Relaxed surfaces of Y6MnTe2 (P-62m)

Miller indices refer to the conventional cell with roughly a = 8.2 Å, c = 4.2 Å. A slab's termination, or an adsorbate's site, needn't be the most stable one. Unless it was free, the lattice is the bulk crystal's, which may come from another functional.

A (10-10) slab (2 Mn, 4 Te and 12 Y atoms, net moment 1.9 μB), relaxed in r2SCAN:
18
Lattice="4.2101 0 0 0 8.2959 0 0 0 28.1888" pbc="T T F"
Y 0 2.325 7.855
Te 2.105 8.287 8.25
Y 2.105 5.159 8.612
Mn 0 4.205 10.38
Y 0 7.466 10.548
Y 2.105 2.208 10.562
Y 2.105 5.156 12.208
Te 2.105 0.012 12.911
Y 0 2.515 13.378
Y 0 6.663 14.811
Te 2.105 4.16 15.278
Y 2.105 1.009 15.981
Y 0 3.318 17.641
Y 2.105 6.356 17.627
Mn 0 0.057 17.809
Y 2.105 1.011 19.577
Te 2.105 4.139 19.939
Y 0 6.472 20.334

A (11-20) slab (3 Mn, 6 Te and 18 Y atoms, net moment 4.9 μB), relaxed in r2SCAN with the first 9 atoms held:
27
Lattice="4.2101 0 0 0 14.3689 0 0 0 26.6029" pbc="T T F"
Y 2.105 1.736 11.798
Y 2.105 12.633 11.798
Mn 0 0 12.8
Te 2.105 4.79 12.8
Te 2.105 9.579 12.8
Y 0 7.184 13.655
Y 0 2.852 14.447
Y 0 11.517 14.447
Y 2.105 0 14.805
Y 2.105 5.387 7.641
Y 2.105 8.982 7.641
Te 2.105 2.354 8.707
Mn 0 7.184 8.729
Te 2.105 12.015 8.707
Y 0 0 9.476
Y 0 4.336 10.301
Y 0 10.033 10.301
Y 2.105 7.184 10.603
Y 2.105 5.455 15.974
Y 2.105 8.914 15.974
Te 2.105 2.321 16.978
Te 2.105 12.048 16.978
Mn 0 7.184 17.053
Y 0 0 17.611
Y 0 4.27 18.386
Y 0 10.099 18.386
Y 2.105 7.184 19.036

A (21-30) slab (4 Mn, 8 Te and 24 Y atoms, net moment 6.6 μB), relaxed in r2SCAN with the first 12 atoms held:
36
Lattice="4.2101 0 0 0 21.9489 0 0 0 26.9148" pbc="T T F"
Mn 0 1.568 11.678
Te 2.105 18.813 12.583
Y 0 4.68 12.756
Y 2.105 10.922 13.081
Te 2.105 14.11 13.488
Y 2.105 1.947 13.646
Y 2.105 7.512 13.737
Y 0 21.027 13.834
Y 0 16.623 13.875
Mn 0 9.407 14.393
Te 2.105 4.703 15.298
Y 0 12.519 15.471
Y 2.105 17.137 7.625
Te 2.105 20.237 8.167
Y 2.105 13.641 8.317
Y 0 0.643 8.603
Mn 0 15.609 9.06
Te 2.105 10.893 9.928
Y 0 18.703 10.074
Y 2.105 3.096 10.249
Te 2.105 6.306 10.819
Y 2.105 15.984 10.896
Y 0 8.742 11.125
Y 0 13.15 11.131
Y 2.105 21.622 11.084
Y 2.105 18.804 15.821
Te 2.105 0.128 16.24
Y 0 2.553 16.382
Y 0 6.798 16.36
Y 2.105 15.455 16.424
Y 2.105 9.728 16.455
Mn 0 17.309 17.214
Te 2.105 12.592 17.886
Y 0 20.412 17.968
Y 0 14.696 19.002
Y 2.105 17.673 19.158
